Relaxed structures from a DFT study of the reaction O-H* + O-Hf(C5H5)(NMe2)2* → (O)2Hf(C5H5)(NMe2)* + HNMe2 (later ligand exchange; following O-H* + HfCp(NMe2)3 → O-Hf(C5H5)(NMe2)2* + HNMe2; the grafted Hf is bonded to one O and one OH of the surface) on hydroxylated hexagonal La2O3(0001), with 10.0 OH per nm²

They can include metastable forms and reference structures, such as a clean host or a free molecule. Learned potentials proposed many of the starting structures, and made any amorphous part.

A slab (C7H21HfLa36NO60), relaxed in r2SCAN+rVV10 with the first 45 atoms held:
126
Lattice="11.7859 0 0 -5.893 10.2069 0 0 0 30" pbc="T T F"
O 1.963 1.134 6
O 5.892 1.134 6
O 9.82 1.134 6
O -0.001 4.536 6
O 3.927 4.536 6
O 7.856 4.536 6
O -1.966 7.938 6
O 1.963 7.938 6
O 5.892 7.938 6
La -0.001 2.267 6.603
La 3.928 2.267 6.603
La 7.856 2.267 6.603
La -1.965 5.67 6.603
La 1.963 5.67 6.603
La 5.892 5.67 6.603
La -3.93 9.072 6.603
La -0.001 9.072 6.603
La 3.928 9.072 6.603
O 3.926 0 8.106
O 7.855 0 8.106
O 11.784 0 8.106
O 1.962 3.402 8.106
O 5.891 3.402 8.106
O 9.82 3.402 8.106
O -0.002 6.805 8.106
O 3.926 6.805 8.106
O 7.855 6.805 8.106
La 1.96 1.131 9.585
La 5.888 1.131 9.585
La 9.817 1.131 9.585
La -0.005 4.533 9.585
La 3.924 4.533 9.585
La 7.853 4.533 9.585
La -1.969 7.936 9.585
La 1.96 7.936 9.585
La 5.888 7.936 9.585
O -0.004 2.265 10.241
O 3.924 2.265 10.241
O 7.853 2.265 10.241
O -1.968 5.668 10.241
O 1.96 5.668 10.241
O 5.889 5.668 10.241
O -3.933 9.07 10.241
O -0.004 9.07 10.241
O 3.924 9.07 10.241
O 5.904 1.042 12.002
O 9.886 1.151 12.036
O 5.901 7.959 11.967
O 1.879 1.178 12.065
O 4.01 4.563 12.074
O 7.802 4.57 12.12
O -1.968 7.903 12.135
O 1.889 7.874 12.131
O 0 4.564 12.232
La 3.936 2.212 12.691
La 7.877 2.215 12.674
La 2.074 5.622 12.747
La 5.884 5.801 12.748
La -3.986 9.111 12.748
La -0.025 9.073 12.66
La 3.938 9.064 12.737
La -0.024 2.274 12.791
La -2.04 5.627 12.753
O 5.948 2.712 14.236
O 9.356 3.171 14.258
O 4.028 7.123 14.251
O 8.17 0.056 14.443
O 3.631 0.237 14.411
O 2.652 3.269 14.352
O -4.088 7.338 14.358
O 5.632 9.853 14.355
H 5.904 3.6 14.674
O -0.066 8.667 14.994
O -1.751 5.807 15.141
O 1.647 5.849 15.112
O 5.937 5.157 15.197
O 0.147 2.373 15.319
La 9.924 1.25 15.67
La 5.927 0.758 15.823
La 8.105 4.541 15.839
La 3.737 4.722 15.826
La 5.857 7.858 15.784
La 1.983 7.998 15.826
La 2.187 1.441 15.875
La -2.134 7.997 15.909
La -0.016 4.631 16.201
O 7.66 2.239 16.658
O 4.403 2.493 16.748
O -4.321 9.457 16.792
O 7.854 6.589 17.221
O 3.907 6.714 17.154
O -1.843 3.565 17.329
O -0.04 6.892 17.278
O 4.068 9.584 17.3
O 1.921 3.64 17.398
O -1.602 9.887 17.434
H 7.962 2.102 17.57
H 4.299 2.258 17.676
H -3.914 9.366 17.662
O 1.26 9.631 17.673
H 3.952 7.064 18.045
H -0.878 9.678 18.042
H 9.589 3.071 18.078
H 0.06 7.384 18.098
H 7.897 6.612 18.181
H 2.146 3.638 18.332
Hf 2.816 9.752 18.756
H 2.119 6.685 19.31
N 8.777 1.575 19.354
H 6.693 1.868 19.409
H 10.862 1.513 19.663
H 7.643 3.319 19.773
H 4.706 7.317 19.821
C 7.599 2.226 19.906
C 2.473 7.505 19.921
H -1.658 3.076 20.028
C 9.969 1.988 20.083
C 3.83 7.843 20.176
H 0.583 8.435 20.639
C 1.663 8.417 20.638
H 7.486 2.041 20.986
C 3.848 8.965 21.031
H 9.914 1.726 21.151
C 2.51 9.318 21.316
H 4.731 9.465 21.4
H 2.192 10.144 21.936

A slab (C7H21HfLa36NO60), relaxed in r2SCAN+rVV10 with the first 45 atoms held:
126
Lattice="11.7859 0 0 -5.893 10.2069 0 0 0 30" pbc="T T F"
O 1.963 1.134 6
O 5.891 1.134 6
O 9.82 1.134 6
O -0.001 4.536 6
O 3.927 4.536 6
O 7.856 4.536 6
O -1.966 7.938 6
O 1.963 7.938 6
O 5.891 7.938 6
La -0.001 2.267 6.603
La 3.928 2.267 6.603
La 7.856 2.267 6.603
La -1.965 5.67 6.603
La 1.963 5.67 6.603
La 5.892 5.67 6.603
La -3.93 9.072 6.603
La -0.001 9.072 6.603
La 3.928 9.072 6.603
O 3.926 0 8.106
O 7.855 0 8.106
O 11.784 0 8.106
O 1.962 3.402 8.106
O 5.891 3.402 8.106
O 9.82 3.402 8.106
O -0.002 6.805 8.106
O 3.926 6.805 8.106
O 7.855 6.805 8.106
La 1.96 1.131 9.585
La 5.888 1.131 9.585
La 9.817 1.131 9.585
La -0.005 4.533 9.585
La 3.924 4.533 9.585
La 7.853 4.533 9.585
La -1.969 7.936 9.585
La 1.96 7.936 9.585
La 5.888 7.936 9.585
O -0.004 2.265 10.241
O 3.924 2.265 10.241
O 7.853 2.265 10.241
O -1.968 5.668 10.241
O 1.96 5.668 10.241
O 5.889 5.668 10.241
O -3.933 9.07 10.241
O -0.004 9.07 10.241
O 3.924 9.07 10.241
O 5.891 1.046 12.003
O 9.893 1.162 12.024
O 5.904 7.953 11.956
O 1.886 1.199 12.059
O 4.012 4.555 12.071
O 7.806 4.564 12.115
O -1.972 7.904 12.136
O 1.88 7.86 12.156
O -0.01 4.555 12.263
La 3.944 2.21 12.713
La 7.869 2.197 12.676
La 5.888 5.795 12.74
La -3.988 9.129 12.747
La -0.029 9.076 12.681
La 3.949 9.078 12.696
La -0.015 2.256 12.805
La -2.054 5.639 12.755
La 2.074 5.605 12.757
O 4.014 7.108 14.214
O 6.024 2.687 14.314
O 9.264 3.108 14.327
O -4.094 7.349 14.334
O 5.601 9.859 14.307
O 8.133 0.035 14.376
O 3.593 0.234 14.4
O 2.713 3.278 14.397
H 5.897 3.597 14.692
O -0.099 8.591 15.005
O 1.617 5.861 15.137
O 5.932 5.164 15.188
O -1.834 5.755 15.15
O 0.181 2.39 15.338
La 9.948 1.241 15.688
La 2.113 8.039 15.661
La 5.852 7.822 15.754
La 5.966 0.734 15.882
La 2.25 1.464 15.939
La 8.091 4.486 15.894
La 3.734 4.766 15.88
La -2.186 7.991 15.888
La -0.042 4.63 16.21
O 4.548 2.591 16.79
O -4.492 9.499 16.765
O 3.769 9.455 17.123
O 7.812 1.436 17.203
O -1.944 3.556 17.203
O 7.807 6.613 17.184
O 3.936 6.721 17.201
O -1.832 10.041 17.333
O 1.947 3.68 17.407
O -0.407 6.902 17.492
O 0.951 9.256 17.532
H -4.066 9.386 17.622
H 4.447 2.416 17.732
H 0.412 8.45 17.728
H 9.842 2.815 17.889
H 3.866 7.367 17.912
H 7.793 6.613 18.145
H -1.395 9.926 18.183
H 2.142 3.707 18.348
H -0.076 0.52 18.401
H -0.642 6.701 18.405
Hf 8.497 0.041 18.46
H 0.235 2.199 18.91
N 9.997 1.58 18.982
C -0.376 1.299 19.109
H 1.904 7.147 19.339
H 8.532 2.811 19.857
H -1.623 3.488 19.907
C 2.179 8.038 19.886
C 9.589 2.55 19.987
H 4.4 7.891 20.028
H -0.09 0.949 20.118
C 3.489 8.435 20.238
H 0.211 9.01 20.253
C 1.286 9.024 20.361
C 3.406 9.665 20.915
H 9.722 2.179 21.016
C 2.042 10.039 20.989
H 10.13 0.018 21.313
H 7.543 0.714 21.475
